Relaxed surfaces of Hf6C5O (C2/m)

Miller indices refer to the conventional cell with roughly a = 5.7 Å, b = 9.8 Å, c = 5.7 Å, beta = 109.5°. A slab's termination, or an adsorbate's site, needn't be the most stable one. Unless it was free, the lattice is the bulk crystal's, which may come from another functional.

A (111) slab (15 C, 18 Hf and 3 O atoms), relaxed in RPBE:
36
Lattice="5.7205 0 0 -1.8948 8.5366 0 0 0 23.3771" pbc="T T F"
C 0.146 2.458 7.561
Hf 1.095 4.647 7.648
C 2.047 6.801 7.568
Hf 4.928 0.351 7.694
C 2.827 3.862 8.596
O -1 8.133 8.609
Hf 1.895 1.792 8.685
Hf 3.74 5.943 8.683
Hf 4.781 2.989 9.431
C 3.84 0.845 9.519
C 0.013 5.123 9.522
Hf 0.985 7.246 9.547
C 0.979 2.139 10.645
C 2.88 6.391 10.636
Hf 5.703 0.021 10.739
Hf 1.869 4.282 10.695
Hf 2.842 1.216 11.694
O 3.818 3.418 11.689
Hf -0.926 5.62 11.683
C 0.01 7.686 11.689
Hf 1.933 6.815 12.638
C 4.755 0.446 12.741
Hf 0.046 2.554 12.682
C 0.937 4.697 12.732
Hf -0.965 8.126 13.83
C 1.902 1.713 13.855
Hf 2.855 3.847 13.946
C 3.796 5.992 13.858
Hf 3.895 0.893 14.695
Hf 0.021 5.044 14.692
C 4.808 2.974 14.781
O 1.021 7.24 14.768
Hf 0.82 2.19 15.729
Hf 2.708 6.485 15.683
C 5.589 0.035 15.809
C 1.769 4.378 15.816

A (111) slab with F added as an adsorbate (15 C, 1 F, 18 Hf and 3 O atoms), relaxed in RPBE with the first 20 atoms held:
37
Lattice="5.7205 0 0 -1.8948 8.5366 0 0 0 23.3771" pbc="T T F"
C 0.146 2.458 6.311
C 2.047 6.801 6.318
Hf 4.928 0.351 6.444
Hf 1.095 4.647 6.398
C 2.827 3.862 7.346
Hf 1.895 1.792 7.435
Hf 3.74 5.943 7.433
O -1 8.133 7.359
Hf 4.781 2.989 8.181
C 3.84 0.845 8.269
C 0.013 5.123 8.272
Hf 0.985 7.246 8.297
C 0.979 2.139 9.395
Hf 1.869 4.282 9.445
C 2.88 6.391 9.386
Hf 5.703 0.021 9.489
Hf 2.842 1.216 10.444
O 3.818 3.418 10.439
Hf -0.926 5.62 10.433
C 0.01 7.686 10.439
Hf 0.029 2.578 11.427
Hf 1.921 6.808 11.404
C 4.75 0.443 11.486
C 0.928 4.711 11.481
C 1.897 1.713 12.587
C 3.797 5.99 12.586
Hf -0.959 8.137 12.565
Hf 2.832 3.837 12.671
Hf 3.89 0.854 13.439
C 4.798 2.969 13.522
O 1.04 7.241 13.532
Hf -0.001 5.074 13.581
C 5.614 0.077 14.5
Hf 0.811 2.183 14.469
C 1.792 4.319 14.516
Hf 2.873 6.419 14.501
F -1.13 5.72 15.453
